Relaxed surfaces of Hf2Ti (P-6m2)

Miller indices refer to the conventional cell with roughly a = 4.9 Å, c = 3.0 Å. A slab's termination, or an adsorbate's site, needn't be the most stable one. Unless it was free, the lattice is the bulk crystal's, which may come from another functional.

A (10-11) slab (8 Hf and 4 Ti atoms), relaxed in RPBE with the first 6 atoms held:
12
Lattice="4.8968 0 0 2.4484 5.2385 0 0 0 23.2989" pbc="T T F"
Hf 4.897 4.969 6.253
Hf 4.897 1.85 6.778
Ti 2.448 3.907 7.177
Hf 2.448 1.564 8.74
Hf 4.897 3.611 9.155
Ti 4.897 0.42 9.57
Hf 2.448 3.385 11.272
Hf 2.448 0.209 11.655
Ti 4.897 2.164 12.042
Hf 2.448 5.185 13.797
Hf 2.448 1.986 14.04
Ti 4.897 3.96 14.369

A (10-11) slab with Cl added as an adsorbate (1 Cl, 24 Hf and 12 Ti atoms), relaxed in RPBE with the first 18 atoms held:
37
Lattice="7.3451 5.2385 0 -7.3451 5.2385 0 0 0 23.2989" pbc="T T F"
Ti -4.897 3.988 6.41
Ti 0 3.988 6.41
Ti 4.897 3.988 6.41
Hf -2.448 1.975 6.77
Hf 2.448 1.975 6.77
Hf 0 7.213 6.77
Hf -2.448 5.184 7.044
Hf 2.448 5.184 7.044
Hf 0 10.423 7.044
Ti 0 2.225 8.74
Ti -2.448 7.464 8.74
Ti 2.448 7.464 8.74
Hf -4.897 5.417 9.155
Hf 0 5.417 9.155
Hf 4.897 5.417 9.155
Hf -2.448 3.37 9.57
Hf 2.448 3.37 9.57
Hf 0 8.608 9.57
Ti 0.014 0.47 11.203
Ti -2.447 5.69 11.204
Ti 2.446 5.681 11.217
Hf -4.893 3.614 11.661
Hf 0.009 3.605 11.662
Hf 4.879 3.617 11.724
Hf -4.881 6.779 12.098
Hf 0.007 6.772 12.068
Hf 4.902 6.767 12.065
Ti -2.453 3.885 13.626
Ti 0.007 9.151 13.568
Ti 2.419 3.92 13.73
Hf 0.019 1.853 14.014
Hf 2.45 7.09 14.019
Hf -2.407 7.006 14.053
Hf -4.91 4.934 14.559
Hf -0.012 4.956 14.568
Hf 4.917 5.028 14.607
Cl 3.87 3.211 16.052

A (10-11) slab with Cl added as an adsorbate (1 Cl, 24 Hf and 12 Ti atoms), relaxed in RPBE with the first 18 atoms held:
37
Lattice="7.3451 5.2385 0 -7.3451 5.2385 0 0 0 23.2989" pbc="T T F"
Ti -4.897 3.988 6.41
Ti 0 3.988 6.41
Ti 4.897 3.988 6.41
Hf -2.448 1.975 6.77
Hf 2.448 1.975 6.77
Hf 0 7.213 6.77
Hf -2.448 5.184 7.044
Hf 2.448 5.184 7.044
Hf 0 10.423 7.044
Ti 0 2.225 8.74
Ti -2.448 7.464 8.74
Ti 2.448 7.464 8.74
Hf -4.897 5.417 9.155
Hf 0 5.417 9.155
Hf 4.897 5.417 9.155
Hf -2.448 3.37 9.57
Hf 2.448 3.37 9.57
Hf 0 8.608 9.57
Ti 0.011 0.462 11.189
Ti -2.448 5.696 11.216
Ti 2.438 5.701 11.189
Hf -4.888 3.603 11.654
Hf -0.009 3.603 11.654
Hf 4.897 3.603 11.726
Hf 4.897 6.744 12.073
Hf -4.899 6.771 12.096
Hf 0.002 6.771 12.096
Ti -2.448 3.861 13.625
Ti 2.392 3.965 13.558
Ti 0.056 9.204 13.558
Hf 0.004 1.847 14.018
Hf 2.444 7.085 14.018
Hf -2.448 6.965 14.074
Hf -4.884 4.93 14.564
Hf -0.012 4.93 14.564
Hf 4.897 4.981 14.632
Cl -2.448 8.378 16.354

A (10-11) slab with Cl added as an adsorbate (1 Cl, 24 Hf and 12 Ti atoms), relaxed in RPBE with the first 18 atoms held:
37
Lattice="7.3451 5.2385 0 -7.3451 5.2385 0 0 0 23.2989" pbc="T T F"
Hf -4.897 4.969 6.253
Hf 0 4.969 6.253
Hf 4.897 4.969 6.253
Hf 0 1.85 6.778
Hf -2.448 7.088 6.778
Hf 2.448 7.088 6.778
Ti -2.448 3.907 7.177
Ti 2.448 3.907 7.177
Ti 0 9.146 7.177
Hf -4.897 6.803 8.74
Hf 0 6.803 8.74
Hf 4.897 6.803 8.74
Hf -4.897 3.611 9.155
Hf 0 3.611 9.155
Hf 4.897 3.611 9.155
Ti 0 0.42 9.57
Ti -2.448 5.658 9.57
Ti 2.448 5.658 9.57
Hf -2.433 3.39 11.276
Hf 2.448 3.386 11.271
Hf -0.016 8.629 11.276
Hf 0.002 5.459 11.637
Hf 4.895 5.459 11.637
Hf -4.897 5.433 11.695
Ti 2.448 7.418 12.018
Ti 0.008 2.139 12.057
Ti -2.456 7.377 12.057
Hf -2.424 5.161 13.805
Hf 2.448 5.223 13.795
Hf -0.025 10.4 13.805
Hf -2.429 1.964 14.035
Hf -0.019 7.203 14.035
Hf 2.448 2.07 14.058
Ti 0.011 3.97 14.331
Ti 4.886 3.97 14.331
Ti -4.897 3.854 14.377
Cl -4.897 5.593 16.104

A (10-11) slab with Cl added as an adsorbate (1 Cl, 24 Hf and 12 Ti atoms), relaxed in RPBE with the first 18 atoms held:
37
Lattice="7.3451 5.2385 0 -7.3451 5.2385 0 0 0 23.2989" pbc="T T F"
Ti -4.897 3.988 6.41
Ti 0 3.988 6.41
Ti 4.897 3.988 6.41
Hf -2.448 1.975 6.77
Hf 2.448 1.975 6.77
Hf 0 7.213 6.77
Hf -2.448 5.184 7.044
Hf 2.448 5.184 7.044
Hf 0 10.423 7.044
Ti 0 2.225 8.74
Ti -2.448 7.464 8.74
Ti 2.448 7.464 8.74
Hf -4.897 5.417 9.155
Hf 0 5.417 9.155
Hf 4.897 5.417 9.155
Hf -2.448 3.37 9.57
Hf 2.448 3.37 9.57
Hf 0 8.608 9.57
Ti 0 0.449 11.197
Ti -2.455 5.694 11.204
Ti 2.455 5.694 11.204
Hf -4.902 3.598 11.663
Hf 0 3.62 11.699
Hf 4.902 3.598 11.663
Hf -4.913 6.768 12.089
Hf 0 6.758 12.106
Hf 4.913 6.768 12.089
Ti -2.48 3.914 13.586
Ti 2.48 3.914 13.586
Ti 0 9.146 13.618
Hf 0 1.824 14.032
Hf -2.466 7.059 14.011
Hf 2.466 7.059 14.011
Hf -4.898 4.933 14.559
Hf 4.898 4.933 14.559
Hf 0 5.001 14.794
Cl 0 5.017 17.168

A (10-11) slab with OH added as an adsorbate (1 H, 24 Hf, 1 O and 12 Ti atoms), relaxed in RPBE with the first 18 atoms held:
38
Lattice="7.3451 5.2385 0 -7.3451 5.2385 0 0 0 23.2989" pbc="T T F"
Ti -4.897 3.988 6.41
Ti 0 3.988 6.41
Ti 4.897 3.988 6.41
Hf -2.448 1.975 6.77
Hf 2.448 1.975 6.77
Hf 0 7.213 6.77
Hf -2.448 5.184 7.044
Hf 2.448 5.184 7.044
Hf 0 10.423 7.044
Ti 0 2.225 8.74
Ti -2.448 7.464 8.74
Ti 2.448 7.464 8.74
Hf -4.897 5.417 9.155
Hf 0 5.417 9.155
Hf 4.897 5.417 9.155
Hf -2.448 3.37 9.57
Hf 2.448 3.37 9.57
Hf 0 8.608 9.57
Ti 0.01 0.468 11.195
Ti -2.451 5.682 11.207
Ti 2.44 5.69 11.21
Hf -4.895 3.6 11.659
Hf -0.002 3.615 11.668
Hf 4.897 3.612 11.705
Hf -4.887 6.778 12.089
Hf -0.009 6.768 12.087
Hf 4.905 6.765 12.073
Ti -2.444 3.878 13.642
Ti 0.01 9.166 13.559
Ti 2.421 3.938 13.651
Hf 0.051 1.858 14.026
Hf 2.456 7.077 14.023
Hf -2.487 7.022 14.079
Hf -4.917 4.924 14.556
Hf 0.011 4.945 14.575
Hf 4.908 5.016 14.63
O 4.111 3.276 15.555
H 3.341 3.156 16.141
